Relaxed structures: Fm-3m Ir(110) on P-3m1 SrMg2Sb2(10-11)

4 cells of Ir(110) on 1 of SrMg2Sb2(10-11), with [1-1-2] along [1-210]; the film is strained by +4.6% and −4.3% in the plane and +0.5% along its normal. The learned potential PET-MAD placed the film on the substrate, for up to three pairs of terminations. DFT then relaxed up to 6 Å on each side of the interface, with the rest of the substrate held and the rest of the film rigid, and the same atoms of each slab alone.

The interface (36 Ir, 14 Mg, 14 Sb and 7 Sr atoms), relaxed in r2SCAN+rVV10:
71
Lattice="4.7136 0 0 -2.3568 8.8251 0 0 0 50.4" pbc="T T F"
Mg 0 2.51 7.671
Sb 2.357 3.942 8.03
Sr 0 6.354 8.389
Sb 2.356 8.712 8.547
Mg 2.357 1.259 9.433
Mg 2.359 4.345 10.882
Sb 0 5.801 11.675
Sr 2.356 8.229 11.94
Sb 2.357 1.799 12.229
Mg 0 3.223 13.021
Mg 0 6.258 14.507
Sb 2.357 7.683 15.299
Sr 2.357 1.272 15.574
Sb 0 3.687 15.849
Mg 2.357 5.111 16.64
Mg 2.357 8.147 18.126
Sb 2.357 0.746 18.918
Sr 0 3.161 19.193
Sb 2.357 5.575 19.468
Mg 0 7 20.259
Mg 2.357 1.21 21.745
Sb 0 2.634 22.537
Sr 2.357 5.049 22.812
Sb 0 7.463 23.087
Mg 0 0.063 23.878
Mg 0 3.098 25.364
Sb 2.357 4.522 26.156
Sr -0.006 6.91 26.363
Sb 0.004 0.546 26.592
Mg 2.372 1.926 27.446
Mg 2.267 4.997 29.321
Sr -2.252 8.566 29.643
Sb 0.022 6.547 29.651
Sb 2.42 1.746 30.476
Mg -0.223 3.868 30.664
Ir 1.994 3.85 31.947
Ir 0.516 8.206 31.946
Ir 0.066 1.624 31.987
Ir -1.138 6.06 31.993
Ir 1.235 6.039 33.309
Ir -1.81 8.221 33.34
Ir 2.398 1.609 33.399
Ir -0.41 3.875 33.383
Ir 0.043 1.618 34.675
Ir 1.921 3.865 34.659
Ir -1.124 6.038 34.669
Ir 0.582 8.222 34.661
Ir 2.409 1.624 36.066
Ir -0.496 3.84 36.086
Ir 1.239 6.041 36.07
Ir -1.739 8.238 36.072
Ir 0.058 1.625 37.429
Ir 1.825 3.831 37.429
Ir -1.121 6.037 37.429
Ir 0.647 8.243 37.429
Ir 2.413 1.624 38.746
Ir -0.533 3.83 38.746
Ir 1.235 6.036 38.746
Ir -1.711 8.242 38.746
Ir 0.06 1.624 40.131
Ir 1.827 3.831 40.131
Ir -1.118 6.037 40.131
Ir 0.649 8.243 40.131
Ir 2.416 1.623 41.53
Ir -0.53 3.829 41.53
Ir 1.238 6.035 41.53
Ir -1.708 8.242 41.53
Ir 0.06 1.622 42.747
Ir 1.828 3.828 42.747
Ir -1.118 6.035 42.747
Ir 0.649 8.241 42.747

The slab of P-3m1 SrMg2Sb2(10-11) alone (14 Mg, 14 Sb and 7 Sr atoms), relaxed in r2SCAN+rVV10:
35
Lattice="4.7136 0 0 -2.3568 8.8251 0 0 0 38.4" pbc="T T F"
Mg 0 2.51 7.681
Sb 2.357 3.942 8.04
Sr 0 6.354 8.399
Sb 2.356 8.712 8.557
Mg 2.357 1.259 9.443
Mg 2.359 4.345 10.892
Sb 0 5.801 11.685
Sr 2.356 8.229 11.95
Sb 2.357 1.799 12.239
Mg 0 3.223 13.031
Mg 0 6.258 14.517
Sb 2.357 7.683 15.308
Sr 2.357 1.272 15.583
Sb 0 3.687 15.858
Mg 2.357 5.111 16.65
Mg 2.357 8.147 18.136
Sb 2.357 0.746 18.927
Sr 0 3.161 19.203
Sb 2.357 5.575 19.477
Mg 0 7 20.269
Mg 2.357 1.21 21.755
Sb 0 2.634 22.547
Sr 2.357 5.049 22.822
Sb 0 7.463 23.096
Mg 0 0.063 23.888
Mg 0 3.098 25.374
Sb 2.357 4.522 26.166
Sr -0.001 6.916 26.451
Sb -0.002 0.522 26.719
Mg 2.356 1.975 27.514
Mg 2.358 5.063 28.962
Sb 0 6.437 29.848
Sr 2.355 8.793 30.006
Sb 2.355 2.38 30.368
Mg -0.002 3.809 30.719

The strained slab of Fm-3m Ir(110) alone (36 Ir atoms), relaxed in r2SCAN+rVV10:
36
Lattice="4.7136 0 0 -2.3568 8.8251 0 0 0 24" pbc="T T F"
Ir 0.055 1.633 6.684
Ir 1.802 3.839 6.684
Ir -1.125 6.046 6.684
Ir 0.621 8.251 6.684
Ir 2.414 1.64 7.895
Ir -0.558 3.832 7.894
Ir 1.234 6.052 7.894
Ir -1.738 8.244 7.895
Ir 0.048 1.633 9.291
Ir 1.807 3.839 9.291
Ir -1.131 6.045 9.291
Ir 0.628 8.251 9.291
Ir 2.403 1.633 10.676
Ir -0.547 3.838 10.676
Ir 1.224 6.046 10.676
Ir -1.726 8.251 10.676
Ir 0.044 1.633 12.007
Ir 1.812 3.839 12.007
Ir -1.134 6.045 12.007
Ir 0.633 8.252 12.007
Ir 2.4 1.632 13.324
Ir -0.546 3.838 13.324
Ir 1.221 6.044 13.324
Ir -1.725 8.251 13.324
Ir 0.046 1.633 14.709
Ir 1.814 3.839 14.709
Ir -1.132 6.045 14.709
Ir 0.636 8.251 14.709
Ir 2.403 1.631 16.107
Ir -0.543 3.837 16.107
Ir 1.224 6.044 16.107
Ir -1.722 8.25 16.107
Ir 0.047 1.63 17.324
Ir 1.814 3.837 17.324
Ir -1.132 6.043 17.324
Ir 0.636 8.249 17.324
